Relaxed structures from a DFT study of Zn on Ga's site at the Ga core of the 90° Shockley partial in GaP (F-43m)

They can include metastable forms and reference structures, such as a clean host or a free molecule. Learned potentials proposed many of the starting structures, and made any amorphous part.

The defect in the dipole's cell (Ga287P288Zn, charge -1), relaxed in r2SCAN:
576
Lattice="18.8726 -18.9398 0.0166 21.1277 18.9398 -0.0294 0 0 15.4207" pbc="T T T"
P 19.672 -16.175 0.021
P 15.08 -13.009 0.021
P 21.764 -13.016 0.007
Ga 17.31 -12.22 0.017
P 10.557 -9.865 0.023
P 17.277 -9.853 0.012
Ga 12.796 -9.056 0.005
Ga 19.507 -9.068 0.006
P 19.539 -6.704 0.006
Ga 28.374 -5.95 0.003
Ga 8.262 -5.9 0.019
Ga 15.089 -5.899 0.004
P 34.826 -3.632 0.003
P 8.178 -3.537 0.017
P 15.21 -3.534 -0.002
Ga 3.666 -2.766 0.016
Ga 17.482 -2.751 0.001
P 3.375 -0.401 0.039
P 17.81 -0.399 -0.001
P 36.758 -0.415 -0.009
Ga 1.117 0.402 0.025
Ga 7.59 0.44 0.05
P 34.096 2.716 0.026
P 20.342 2.764 -0.008
P 13.835 2.901 0.015
Ga 29.433 3.45 0.046
Ga 16.028 3.629 0.01
Ga 36.317 3.565 0.008
P 29.44 5.847 0.014
P 22.691 5.917 -0.009
P 16.082 5.971 0.006
Ga 11.685 6.737 -0.008
Ga 18.291 6.737 -0.001
Ga 24.939 6.684 -0.012
Ga 31.681 6.677 0.002
P 11.672 9.066 -0.013
P 18.296 9.09 0.003
P 24.959 9.056 -0.006
Ga 13.881 9.835 0.018
Ga 27.196 9.842 -0.001
Ga 20.51 9.871 -0.003
P 13.847 12.174 0.047
P 20.463 12.231 -0.001
P 27.163 12.217 -0.009
Ga 16.043 12.964 -0.002
Ga 22.681 13.014 -0.006
P 22.575 15.377 -0.009
Ga 18.12 16.156 -0.004
Ga 30.657 -2.891 0.179
Ga 13.394 0.606 0.262
P 31.262 -0.604 0.698
Ga 11.195 0.605 1.39
P 33.296 -0.592 1.694
P 11.776 -3.444 1.814
P 27.661 -0.462 1.797
Ga 23.408 0.398 1.843
Ga 18.553 -15.372 1.947
P 18.435 -13.012 1.94
P 25.046 -12.973 1.915
Ga 13.912 -12.258 1.947
Ga 20.651 -12.224 1.933
P 13.907 -9.867 1.939
P 20.613 -9.863 1.931
P 27.217 -9.849 1.916
Ga 16.15 -9.069 1.941
Ga 22.825 -9.064 1.928
Ga 29.438 -9.128 1.925
P 29.424 -6.801 1.921
P 16.186 -6.693 1.943
P 22.849 -6.709 1.924
P 9.447 -6.644 1.942
Ga 18.434 -5.911 1.934
Ga 25.067 -5.931 1.916
Ga 11.705 -5.834 1.887
P 25.153 -3.574 1.903
P 18.556 -3.545 1.937
Ga 33.737 -2.91 1.944
Ga 27.373 -2.821 1.904
Ga 14.123 -2.698 1.914
Ga 20.81 -2.746 1.916
P 21.129 -0.393 1.901
Ga 37.768 0.41 1.927
P 4.085 2.76 1.926
P 10.572 2.847 1.864
P 17.057 2.771 1.934
P 23.705 2.752 1.9
Ga 32.835 3.42 1.939
Ga 25.996 3.499 1.902
Ga 6.243 3.624 1.901
Ga 19.276 3.566 1.929
Ga 12.736 3.693 1.917
P 32.796 5.831 1.924
P 19.368 5.928 1.929
P 26.063 5.879 1.914
P 12.776 6.013 1.931
Ga 14.992 6.739 1.936
Ga 21.595 6.713 1.925
Ga 28.318 6.657 1.947
Ga 8.367 6.761 1.888
P 14.985 9.078 1.945
P 21.616 9.078 1.928
P 28.336 9.052 1.93
Ga 17.189 9.864 1.935
Ga 23.847 9.859 1.925
P 17.14 12.215 1.941
P 23.81 12.229 1.925
Ga 19.34 13.009 1.929
Ga 26.04 13.028 1.926
P 19.227 15.367 1.928
Ga 21.422 16.168 1.915
P 21.132 18.532 1.902
P 16.339 -16.169 1.953
Ga 9.438 -9.043 1.953
Ga 31.621 -6.053 2.021
P 4.827 -3.541 1.954
Ga 7.056 -2.695 1.977
P 14.639 -0.381 1.991
Ga 4.461 0.405 1.979
Ga 16.835 0.408 1.958
P 30.488 2.643 2.027
P 31.579 -3.727 2.128
P 6.75 -0.332 2.082
Ga 29.822 0.346 2.284
P 11.342 -0.361 3.567
Ga 26.605 0.345 3.73
Ga 26.109 -9.103 3.847
P 26.104 -6.77 3.846
P 12.809 -6.638 3.845
Ga 28.325 -6.084 3.846
Ga 21.761 -5.915 3.85
P 28.313 -3.772 3.819
P 21.872 -3.556 3.843
Ga 24.103 -2.77 3.831
Ga 10.745 -2.655 3.784
P 3.289 -0.413 3.848
P 24.376 -0.414 3.811
P 36.591 -0.41 3.789
Ga 34.281 0.378 3.802
P 34.056 2.736 3.85
P 13.759 2.772 3.826
P 7.292 2.893 3.838
Ga 22.614 3.546 3.844
Ga 36.3 3.548 3.839
Ga 9.481 3.677 3.795
P 22.707 5.916 3.847
P 9.473 6.008 3.802
Ga 24.956 6.688 3.85
P 11.666 9.084 3.85
P 24.981 9.07 3.849
P 27.218 12.272 3.848
Ga 22.663 13.004 3.85
P 22.542 15.366 3.846
Ga 18.1 16.174 3.847
P 19.656 -16.178 3.875
Ga 21.856 -15.379 3.87
P 15.071 -13.024 3.871
P 21.747 -13.023 3.862
Ga 17.302 -12.23 3.866
Ga 23.946 -12.223 3.856
P 10.559 -9.874 3.874
P 17.274 -9.863 3.864
P 23.903 -9.875 3.854
Ga 19.503 -9.076 3.859
Ga 12.79 -9.033 3.861
P 19.535 -6.712 3.857
Ga 15.074 -5.875 3.871
Ga 8.332 -5.788 3.872
P 34.808 -3.598 3.906
P 15.17 -3.501 3.884
P 8.353 -3.37 3.871
Ga 3.624 -2.774 3.867
Ga 17.463 -2.736 3.867
P 17.817 -0.387 3.92
Ga 1.056 0.398 3.856
Ga 13.548 0.395 3.91
Ga 20.078 0.405 3.864
P 27.083 2.689 3.853
P 20.361 2.762 3.852
Ga 15.967 3.56 3.856
P 16.052 5.92 3.861
P 29.43 5.85 3.899
Ga 18.266 6.71 3.858
Ga 31.68 6.666 3.858
Ga 11.678 6.757 3.853
P 18.28 9.07 3.863
Ga 13.883 9.823 3.882
Ga 20.495 9.859 3.856
Ga 27.222 9.877 3.857
P 13.852 12.154 3.919
P 20.447 12.22 3.859
Ga 16.029 12.987 3.875
Ga 30.433 -2.913 4.039
Ga 29.409 3.458 3.951
Ga 7.74 0.587 4.07
P 29.858 -0.615 4.485
Ga 9.946 0.588 5.167
P 27.805 -0.621 5.493
Ga 27.329 -2.929 5.741
P 10.533 2.829 5.691
Ga 8.368 6.743 5.739
P 21.077 18.536 5.743
P 16.307 -16.174 5.801
Ga 18.529 -15.383 5.798
P 18.422 -13.02 5.796
P 25.04 -12.982 5.792
Ga 13.949 -12.214 5.801
Ga 20.639 -12.234 5.791
P 20.6 -9.872 5.788
P 27.214 -9.862 5.772
P 13.924 -9.837 5.788
Ga 16.164 -9.059 5.792
Ga 22.812 -9.078 5.78
Ga 29.431 -9.115 5.791
Ga 9.439 -9.047 5.801
P 29.411 -6.792 5.793
P 16.196 -6.691 5.788
P 22.829 -6.725 5.779
P 9.446 -6.649 5.795
Ga 25.046 -5.962 5.776
Ga 31.605 -6.009 5.849
Ga 18.441 -5.913 5.787
Ga 11.697 -5.824 5.788
P 4.795 -3.57 5.783
P 18.561 -3.551 5.785
P 25.109 -3.612 5.764
P 11.75 -3.429 5.792
Ga 20.81 -2.754 5.777
Ga 33.677 -2.799 5.823
Ga 7.008 -2.709 5.77
Ga 14.072 -2.679 5.832
P 6.473 -0.391 5.787
P 21.129 -0.402 5.788
P 33.38 -0.443 5.787
Ga 4.286 0.393 5.797
Ga 16.683 0.411 5.845
Ga 23.374 0.397 5.771
Ga 37.674 0.397 5.753
P 4.069 2.761 5.781
P 17.032 2.763 5.787
P 23.699 2.75 5.778
Ga 19.264 3.549 5.777
Ga 25.989 3.502 5.787
Ga 32.917 3.54 5.805
Ga 6.241 3.615 5.782
Ga 12.733 3.59 5.754
P 12.759 5.941 5.766
P 19.362 5.915 5.781
P 26.061 5.882 5.784
P 32.849 5.911 5.784
Ga 14.968 6.713 5.789
Ga 21.591 6.7 5.775
Ga 28.317 6.662 5.822
P 14.974 9.059 5.807
P 21.612 9.065 5.779
P 28.335 9.054 5.792
Ga 23.841 9.846 5.775
Ga 17.176 9.859 5.791
P 17.128 12.215 5.803
P 23.799 12.213 5.772
Ga 19.326 13.017 5.784
Ga 26.025 13.008 5.768
P 19.206 15.38 5.784
Ga 21.403 16.173 5.771
P 31.546 -3.677 5.923
P 30.699 2.691 5.851
P 14.386 -0.326 5.963
Ga 31.183 0.366 6.139
P 9.766 -0.375 7.367
Ga 10.385 -2.669 7.623
P 24.516 -0.425 7.632
Ga 26.874 0.287 7.636
Ga 9.485 3.649 7.612
P 19.646 -16.18 7.727
Ga 21.85 -15.385 7.724
P 15.083 -13.004 7.731
P 21.746 -13.025 7.718
Ga 17.31 -12.219 7.727
Ga 23.938 -12.201 7.708
P 10.56 -9.863 7.732
P 17.276 -9.852 7.723
P 23.902 -9.86 7.709
Ga 19.504 -9.071 7.718
Ga 26.116 -9.101 7.702
Ga 12.798 -9.045 7.719
P 26.11 -6.767 7.704
P 12.829 -6.661 7.702
P 19.532 -6.708 7.718
Ga 28.319 -6.022 7.715
Ga 8.258 -5.899 7.718
Ga 15.09 -5.896 7.72
Ga 21.759 -5.918 7.711
P 28.333 -3.71 7.701
P 21.872 -3.556 7.704
P 8.168 -3.538 7.704
P 15.207 -3.533 7.722
Ga 3.637 -2.776 7.717
Ga 17.481 -2.752 7.719
Ga 24.104 -2.762 7.695
P 3.261 -0.421 7.729
P 17.801 -0.401 7.736
P 36.663 -0.399 7.724
Ga 1.029 0.393 7.713
Ga 7.559 0.394 7.681
Ga 20.048 0.402 7.706
Ga 34.399 0.392 7.743
P 27.157 2.666 7.679
P 7.337 2.776 7.683
P 20.341 2.757 7.709
P 34.088 2.757 7.73
P 13.819 2.888 7.708
Ga 22.596 3.545 7.703
Ga 16.013 3.617 7.712
Ga 36.312 3.567 7.711
P 29.458 5.812 7.74
P 22.691 5.91 7.706
P 9.465 5.982 7.66
P 16.075 5.959 7.716
Ga 11.676 6.73 7.685
Ga 18.283 6.73 7.707
Ga 24.94 6.679 7.708
Ga 31.688 6.678 7.717
P 11.666 9.062 7.694
P 18.291 9.083 7.713
P 24.959 9.05 7.706
Ga 13.87 9.845 7.729
Ga 27.196 9.838 7.717
Ga 20.503 9.867 7.705
P 20.452 12.227 7.706
P 27.16 12.212 7.702
Ga 16.012 13.009 7.726
Ga 22.668 13.008 7.699
P 22.551 15.368 7.692
Ga 18.084 16.178 7.716
P 34.778 -3.574 7.756
Ga 30.479 -2.811 7.836
Ga 29.484 3.391 7.773
P 13.828 12.189 7.763
P 30.087 -0.528 7.962
Ga 13.383 0.592 7.954
Ga 11.129 0.641 8.958
P 11.736 -3.403 9.527
P 10.573 2.869 9.519
P 25.046 -12.983 9.622
Ga 20.647 -12.232 9.647
P 20.604 -9.873 9.644
P 27.221 -9.867 9.628
Ga 22.814 -9.081 9.64
Ga 29.441 -9.124 9.636
P 29.42 -6.8 9.633
P 22.827 -6.733 9.638
P 9.442 -6.645 9.645
Ga 25.041 -5.966 9.63
Ga 18.439 -5.908 9.649
Ga 11.691 -5.807 9.6
P 25.104 -3.626 9.622
Ga 27.294 -2.833 9.602
Ga 14.094 -2.704 9.631
Ga 20.81 -2.749 9.635
P 27.759 -0.57 9.582
P 6.644 -0.407 9.642
P 21.125 -0.397 9.625
Ga 4.39 0.382 9.625
Ga 23.405 0.384 9.566
Ga 37.77 0.414 9.629
P 23.717 2.742 9.615
P 4.091 2.751 9.626
P 17.036 2.765 9.644
Ga 26.021 3.484 9.609
Ga 6.261 3.613 9.598
Ga 19.262 3.556 9.638
Ga 12.735 3.704 9.603
P 19.36 5.919 9.636
P 26.07 5.869 9.625
P 32.845 5.902 9.644
P 12.772 6.021 9.633
Ga 8.374 6.738 9.594
Ga 14.988 6.744 9.641
Ga 21.587 6.706 9.632
P 28.341 9.036 9.643
P 21.609 9.071 9.633
Ga 17.185 9.869 9.639
Ga 23.837 9.852 9.631
P 17.135 12.221 9.641
P 23.797 12.218 9.629
Ga 19.335 13.015 9.634
Ga 26.024 13.01 9.629
P 19.222 15.372 9.628
Ga 21.417 16.168 9.621
P 21.127 18.532 9.623
P 16.333 -16.163 9.664
Ga 18.546 -15.374 9.659
P 18.434 -13.014 9.653
Ga 13.947 -12.217 9.662
P 13.924 -9.837 9.651
Ga 16.163 -9.053 9.654
Ga 9.439 -9.045 9.662
P 16.192 -6.683 9.658
Ga 31.595 -5.964 9.707
P 4.797 -3.569 9.652
P 18.558 -3.544 9.654
Ga 33.675 -2.769 9.691
Ga 7.021 -2.739 9.65
P 14.568 -0.381 9.728
P 33.342 -0.418 9.711
Ga 16.79 0.405 9.688
P 30.692 2.66 9.732
Ga 32.923 3.525 9.67
Ga 28.332 6.633 9.662
P 14.981 9.084 9.651
P 31.525 -3.62 9.769
Ga 31.014 0.293 9.899
P 11.095 -0.307 11.286
Ga 26.621 0.312 11.378
P 28.312 -3.769 11.515
Ga 24.104 -2.772 11.545
Ga 10.671 -2.656 11.505
P 24.382 -0.422 11.53
Ga 34.508 0.42 11.534
P 27.115 2.661 11.545
P 13.729 2.788 11.533
P 7.335 2.893 11.541
Ga 22.607 3.545 11.541
Ga 9.516 3.641 11.464
P 9.484 5.982 11.519
Ga 24.949 6.691 11.546
P 19.666 -16.178 11.585
Ga 21.871 -15.388 11.575
P 15.095 -13 11.586
P 21.755 -13.029 11.573
Ga 17.32 -12.217 11.582
Ga 23.952 -12.225 11.563
P 10.558 -9.87 11.588
P 17.283 -9.853 11.577
P 23.908 -9.878 11.564
Ga 19.51 -9.072 11.573
Ga 26.116 -9.109 11.556
Ga 12.789 -9.027 11.571
P 26.11 -6.777 11.557
P 19.539 -6.711 11.572
P 12.804 -6.629 11.551
Ga 28.329 -6.072 11.56
Ga 15.072 -5.873 11.584
Ga 21.763 -5.916 11.565
Ga 8.319 -5.809 11.575
P 21.874 -3.559 11.563
P 34.823 -3.588 11.58
P 15.162 -3.5 11.594
P 8.315 -3.4 11.565
Ga 3.632 -2.778 11.574
Ga 17.457 -2.738 11.579
P 3.33 -0.413 11.568
P 17.799 -0.388 11.633
P 36.74 -0.396 11.566
Ga 1.093 0.4 11.567
Ga 13.437 0.422 11.615
Ga 20.064 0.404 11.574
Zn 7.272 0.618 11.572
P 20.352 2.76 11.559
P 34.116 2.768 11.588
Ga 29.467 3.364 11.638
Ga 15.957 3.558 11.565
Ga 36.335 3.577 11.569
P 29.453 5.793 11.601
P 16.045 5.92 11.567
P 22.701 5.915 11.552
Ga 18.263 6.705 11.562
Ga 31.686 6.669 11.572
Ga 11.681 6.764 11.559
P 11.667 9.092 11.562
P 18.281 9.064 11.562
P 24.976 9.07 11.554
Ga 13.879 9.851 11.577
Ga 20.495 9.857 11.561
Ga 27.218 9.87 11.56
P 13.846 12.19 11.595
P 20.45 12.219 11.56
P 27.207 12.262 11.552
Ga 16.034 12.999 11.57
Ga 22.665 13.004 11.556
P 22.55 15.366 11.55
Ga 18.121 16.178 11.56
Ga 30.429 -2.888 11.731
P 29.987 -0.58 12.146
P 27.869 -0.577 13.153
Ga 10.446 0.634 13.283
Ga 27.373 -2.875 13.425
P 33.502 -0.442 13.446
P 10.557 2.921 13.447
Ga 25.984 3.519 13.439
P 16.337 -16.166 13.528
Ga 18.554 -15.374 13.517
P 18.437 -13.012 13.511
P 25.051 -12.972 13.503
Ga 13.951 -12.215 13.509
Ga 20.653 -12.227 13.502
P 20.613 -9.866 13.501
P 27.227 -9.858 13.483
P 13.924 -9.838 13.496
Ga 16.165 -9.059 13.502
Ga 22.824 -9.068 13.49
Ga 29.439 -9.101 13.508
Ga 9.436 -9.046 13.511
P 29.43 -6.772 13.506
P 16.198 -6.693 13.497
P 22.847 -6.714 13.491
P 9.438 -6.648 13.507
Ga 18.442 -5.913 13.497
Ga 25.067 -5.945 13.482
Ga 11.692 -5.831 13.496
P 4.807 -3.566 13.495
P 18.563 -3.552 13.494
P 25.151 -3.594 13.474
P 11.738 -3.43 13.489
Ga 20.812 -2.753 13.487
Ga 33.734 -2.808 13.503
Ga 7.031 -2.735 13.491
Ga 14.062 -2.675 13.538
P 6.646 -0.398 13.525
P 21.128 -0.401 13.493
Ga 4.397 0.389 13.499
Ga 16.655 0.417 13.546
Ga 23.366 0.405 13.457
Ga 37.81 0.415 13.486
P 4.103 2.758 13.486
P 17.022 2.767 13.497
P 23.697 2.757 13.473
Ga 32.942 3.532 13.524
Ga 6.271 3.626 13.482
Ga 12.791 3.641 13.486
Ga 19.259 3.552 13.483
P 19.359 5.918 13.488
P 26.056 5.893 13.477
P 32.85 5.906 13.501
P 12.768 5.976 13.482
Ga 8.381 6.742 13.453
Ga 14.982 6.732 13.496
Ga 21.589 6.703 13.48
Ga 28.317 6.657 13.498
P 14.978 9.076 13.503
P 21.611 9.069 13.486
P 28.334 9.051 13.491
Ga 23.841 9.849 13.482
Ga 17.188 9.854 13.491
P 17.146 12.204 13.489
P 23.802 12.217 13.482
Ga 19.343 13.011 13.491
Ga 26.03 13.01 13.476
P 19.236 15.371 13.487
Ga 21.433 16.171 13.485
P 21.179 18.539 13.481
Ga 31.632 -6.009 13.552
P 31.594 -3.674 13.599
P 30.715 2.662 13.609
P 14.336 -0.313 13.655
Ga 31.308 0.343 13.849
P 9.797 -0.413 15.243
Ga 26.853 0.371 15.205
P 24.527 -0.407 15.319
Ga 21.873 -15.38 15.429
Ga 23.952 -12.181 15.42
P 23.924 -9.835 15.419
Ga 26.14 -9.063 15.409
P 12.831 -6.674 15.404
P 26.157 -6.713 15.412
Ga 21.769 -5.91 15.418
P 28.433 -3.59 15.405
P 21.888 -3.548 15.413
Ga 24.126 -2.752 15.39
Ga 10.417 -2.733 15.358
Ga 20.05 0.409 15.401
Ga 34.54 0.367 15.355
P 27.121 2.721 15.36
P 7.346 2.804 15.408
Ga 22.596 3.554 15.399
Ga 9.497 3.67 15.406
P 9.471 5.997 15.386
